Relaxed surfaces of Cu3TaTe4 (P-43m)

Miller indices refer to the conventional cell with roughly a = 6.0 Å. A slab's termination, or an adsorbate's site, needn't be the most stable one. Unless it was free, the lattice is the bulk crystal's, which may come from another functional.

A (110) slab (6 Cu, 2 Ta and 8 Te atoms), relaxed in r2SCAN:
16
Lattice="5.9621 0 0 0 8.4316 0 0 0 23.439" pbc="T T F"
Te 1.442 8.406 7.442
Cu 2.876 1.936 7.856
Cu 0.016 0.026 9.624
Ta 2.994 0.007 9.628
Te 4.565 2.226 9.648
Te 4.505 6.314 9.585
Te 1.467 4.248 11.645
Cu 3.008 2.137 11.728
Cu 3.008 6.353 11.711
Te 1.467 0.032 11.794
Cu 0.016 4.242 13.815
Ta 2.994 4.223 13.811
Te 4.565 6.442 13.791
Te 4.505 2.098 13.854
Cu 2.876 6.152 15.583
Te 1.442 4.19 15.997

A (110) slab with CO added as an adsorbate (1 C, 6 Cu, 1 O, 2 Ta and 8 Te atoms), relaxed in r2SCAN with the first 10 atoms held:
18
Lattice="5.9621 0 0 0 8.4316 0 0 0 23.439" pbc="T T F"
Te 1.442 8.406 6.192
Cu 2.876 1.936 6.606
Te 4.505 6.314 8.335
Cu 0.016 0.026 8.374
Ta 2.994 0.007 8.378
Te 4.565 2.226 8.398
Te 1.467 4.248 10.395
Te 1.467 0.032 10.544
Cu 3.008 2.137 10.478
Cu 3.008 6.353 10.461
Te 4.489 2.095 12.62
Cu 0.011 4.227 12.551
Ta 2.994 4.235 12.567
Te 4.536 6.422 12.554
Cu 2.797 6.36 14.383
Te 1.465 4.257 14.718
C 2.622 7.799 15.47
O 2.496 0.273 16.14
